Relaxed point defects in NbSeF9 (R3)

Each is one defect in a periodic cell, named by the atoms that it adds and removes. Nearby atoms may have rearranged, and its site needn't be the most stable one. Unless it was free, the lattice is the bulk crystal's, which may come from another functional.

O in place of one F atom (F71Nb8OSe8, charge +3), loosely relaxed in r2SCAN+rVV10:
88
Lattice="6.2576 -3.6129 9.5398 -6.2576 -3.6129 9.5398 0 -7.2257 -9.5398" pbc="T T T"
F 1.233 -8.762 -3.261
F -1.935 -7.468 -3.166
F 0.783 -5.44 -3.246
Se -0.047 -7.249 -1.882
F -0.614 -8.565 -0.969
F -0.883 -6.083 -0.968
F 1.363 -7.079 -0.916
F 1.977 -9.944 -0.758
F 1.372 -4.022 -0.763
F -3.271 -7.62 -0.696
Nb -6.045 -10.776 0.25
Nb 2.498 -4.306 0.701
F 0.273 -10.109 1.239
F 5.392 -9.492 1.339
F -0.603 -1.377 1.348
F -2.589 -6.136 1.495
F 1.85 -2.744 1.494
F -4.903 -7.72 1.591
O -4.624 -10.612 1.737
F 2.979 -8.353 1.667
F 1.829 -5.705 1.685
F -0.575 -4.14 1.671
F 3.126 -10.999 1.756
F -2.594 -9.181 1.987
Se 4.299 -8.138 2.738
Se -1.397 -3.039 2.705
Se -3.338 -10.504 2.771
F 0.914 -8.535 3.35
F 3.389 -7.071 3.744
F -2.004 -4.291 3.695
F -3.98 -11.86 3.79
F 2.943 -3.838 3.82
F -4.223 -9.399 3.86
F 1.301 -11.352 3.976
F -2.082 -10.427 3.95
F -1.595 -7.168 3.964
F -4.146 -6.472 3.975
F 0.535 -5.661 4.058
F -2.506 -1.633 4.127
F 3.471 -9.771 4.168
F 0.493 -2.908 4.193
F 6.09 -7.768 4.257
Nb 0.138 -7.419 4.583
Nb 2.116 -2.915 5.242
Nb 2.683 -11.246 5.264
Nb -4.879 -7.446 5.381
F -0.621 -8.603 5.885
F 1.477 -7.118 5.937
F 3.751 -2.289 5.876
F -3.204 -7.739 6.17
F 2.112 -12.707 6.278
F 1.822 -9.902 6.275
F -5.599 -6.13 6.427
F 4.061 -5.691 6.436
F 1.718 -4.314 6.374
F -1.159 -3.392 6.547
F -0.472 -11.386 6.557
F 4.137 -8.143 6.566
F -1.007 -5.805 6.568
F -3.18 -4.729 6.553
F -2.786 -10.486 6.651
Se -1.334 -10.308 7.541
Se 3.405 -6.897 7.471
Se -1.803 -4.622 7.538
F -2.372 -5.891 8.531
F -0.377 -4.565 8.515
F -2.534 -3.467 8.539
F 4.699 -6.764 8.563
F -1.784 -11.5 8.662
F 4.968 -3.75 8.683
F 0.859 -12.924 8.822
F 2.694 -8.499 8.845
F -4.997 -4.789 8.846
F 0.498 -10.053 8.875
F 2.272 -5.28 8.924
F -2.66 -8.884 8.972
Nb 2.133 -10.044 10.011
Nb 1.682 -3.939 10.171
F -2.043 -7.413 10.912
F 0.731 -5.433 10.946
F 1.169 -8.647 11.088
F 3.467 -6.624 11.251
F -1.366 -10.427 11.357
F -2.367 -4.409 11.461
Se 0.014 -7.236 12.389
F 1.48 -7.084 13.232
F -0.513 -8.567 13.319
F -0.772 -6.097 13.388

O in place of one F atom (F71Nb8OSe8, atomic moments summing to 0.8 μB), loosely relaxed in r2SCAN+rVV10:
88
Lattice="6.2576 -3.6129 9.5398 -6.2576 -3.6129 9.5398 0 -7.2257 -9.5398" pbc="T T T"
F 1.237 -8.767 -3.174
F -1.898 -7.484 -3.204
F 0.781 -5.432 -3.131
Se 0.019 -7.235 -1.925
F -0.526 -8.557 -0.981
F 1.418 -7.036 -0.958
F -0.878 -6.117 -0.991
F 2.068 -9.837 -0.671
F -3.292 -7.75 -0.687
F 1.176 -4.131 -0.648
F -4.699 -10.706 1.211
F -0.625 -1.488 1.204
F 5.337 -9.667 1.295
F 0.379 -9.968 1.497
F -2.53 -6.257 1.497
F 2.212 -5.553 1.509
F 2.93 -11.137 1.634
F -4.887 -7.831 1.621
F -2.44 -9.227 1.734
F -0.536 -4.196 1.726
F 1.85 -2.758 1.676
F 2.847 -8.316 1.771
Se -2.975 -10.505 2.737
Se 4.273 -8.051 2.698
Se -1.335 -3.061 2.727
F -1.62 -10.37 3.772
F 0.947 -8.519 3.804
F -1.615 -7.443 3.813
F 3.445 -7.04 3.812
F 0.602 -5.766 3.753
F -1.915 -4.284 3.775
F 1.281 -11.31 4.011
F -3.562 -12.253 4.114
F 3.607 -9.808 4.114
F -4.224 -6.227 4.072
F 2.973 -4.146 4.104
F -2.51 -1.654 4.1
F -3.942 -8.941 4.199
F 6.104 -7.89 4.19
F 0.5 -2.96 4.225
Nb -0.012 -7.222 4.769
Nb 2.723 -11.2 5.213
Nb -4.817 -7.533 5.29
Nb 2.164 -2.928 5.289
F -0.64 -8.617 6.036
F 1.546 -7.039 5.978
F -0.914 -5.929 5.976
F 2.154 -12.659 6.247
F 1.928 -9.877 6.301
F -5.867 -6.336 6.283
F 3.738 -2.622 6.265
F -3.301 -7.446 6.416
F 1.447 -4.243 6.437
F -0.498 -11.343 6.499
F -2.753 -10.341 6.533
F 4.116 -8.052 6.53
F 3.86 -5.601 6.511
F -3.347 -4.661 6.489
F -1.318 -3.264 6.539
Se -1.345 -10.255 7.505
Se 3.317 -6.885 7.499
Se -1.969 -4.53 7.49
F -1.907 -11.5 8.536
F -5.303 -4.884 8.546
F -2.741 -3.432 8.546
F 0.566 -12.96 8.587
F 4.649 -6.745 8.556
F 4.63 -3.813 8.594
F 0.525 -10.141 8.922
F -2.565 -8.84 8.879
F 2.73 -8.633 8.874
F 2.282 -5.351 8.946
F -0.153 -4.226 8.862
F -2.816 -6.174 8.984
Nb 6.237 -3.627 9.551
Nb 2.166 -10.141 10.035
Nb 1.428 -3.935 10.037
Nb -3.611 -7.624 10.052
F 1.246 -8.746 11.106
F -1.939 -7.516 11.126
F 0.685 -5.454 11.096
O -1.39 -10.352 11.261
F 3.5 -6.733 11.314
F -2.189 -4.458 11.311
Se 0.007 -7.225 12.39
F 1.429 -6.991 13.307
F -0.872 -6.088 13.314
F -0.504 -8.523 13.386

O in place of one F atom (F71Nb8OSe8, charge +2, atomic moments summing to 0.8 μB), loosely relaxed in r2SCAN+rVV10:
88
Lattice="6.2576 -3.6129 9.5398 -6.2576 -3.6129 9.5398 0 -7.2257 -9.5398" pbc="T T T"
F -2.699 -8.826 -5.278
F -2.035 -7.466 -3.293
F 0.772 -5.464 -3.274
F 1.157 -8.707 -3.19
Se 0.003 -7.253 -1.875
F 1.459 -7.061 -1.027
F -0.533 -8.566 -0.934
F -0.82 -6.109 -0.907
F -3.405 -7.753 -0.79
F 1.244 -4.081 -0.782
F 2.029 -9.771 -0.598
F -4.762 -10.724 1.095
F -0.637 -1.331 1.199
F 2.069 -5.525 1.446
F -2.538 -6.427 1.495
F 1.808 -2.696 1.536
F 0.401 -9.979 1.602
F -2.359 -9.291 1.65
F -4.964 -7.81 1.569
F 2.962 -11.119 1.686
F 3.264 -8.324 1.691
F -0.529 -4.112 1.781
F 5.397 -9.521 1.993
Se -2.911 -10.546 2.669
Se 4.561 -8.213 2.789
Se -1.393 -3.048 2.776
F 3.772 -6.969 3.65
F 1.049 -8.412 3.703
F 0.549 -5.694 3.72
F -1.612 -10.386 3.751
F 3.833 -9.384 3.794
F -1.923 -4.255 3.845
F -1.607 -7.459 3.891
F 5.876 -8.211 3.975
F -4.323 -6.339 3.995
F -3.615 -12.183 4.082
F -4.085 -8.964 4.102
F 2.896 -4.074 4.064
F 1.305 -11.214 4.164
F 0.427 -2.885 4.168
Nb 0.062 -7.194 4.732
Nb -4.631 -7.596 5.342
Nb 2.104 -2.867 5.26
Nb 2.478 -11.524 5.574
F 1.66 -6.996 5.896
F -0.504 -8.628 5.99
F -5.974 -6.512 6.048
F -0.82 -5.94 6.008
F 1.958 -9.901 6.342
F 3.665 -2.57 6.252
F -3.161 -7.428 6.436
F 1.392 -4.184 6.399
F 1.816 -12.943 6.535
F -0.47 -11.324 6.499
F -2.715 -10.269 6.454
F 4.124 -7.962 6.535
F 3.844 -5.499 6.543
F -3.243 -4.752 6.486
F -1.302 -3.253 6.592
Se -1.333 -10.195 7.476
Se 3.299 -6.805 7.494
Se -1.878 -4.577 7.525
F -5.458 -4.83 8.116
F -1.934 -11.428 8.49
F 4.637 -6.643 8.561
F -2.753 -3.512 8.552
F 0.388 -12.839 8.846
F -2.564 -8.843 8.843
F 4.535 -3.544 8.844
F 0.517 -10.054 8.892
F 2.807 -8.637 8.887
F -2.805 -6.173 8.942
F -0.155 -4.191 8.943
F 2.3 -5.286 8.96
Nb -6.214 -3.752 9.392
Nb 2.162 -10.111 10.002
Nb -3.608 -7.641 10.027
Nb 1.447 -3.903 10.096
F 1.303 -8.721 11.091
F -1.975 -7.538 11.126
F 0.736 -5.444 11.158
O -0.856 -10.637 11.348
F 3.459 -6.784 11.346
F -2.154 -4.534 11.286
Se -0.011 -7.213 12.379
F 1.402 -6.987 13.327
F -0.884 -6.065 13.296
F -0.538 -8.506 13.368
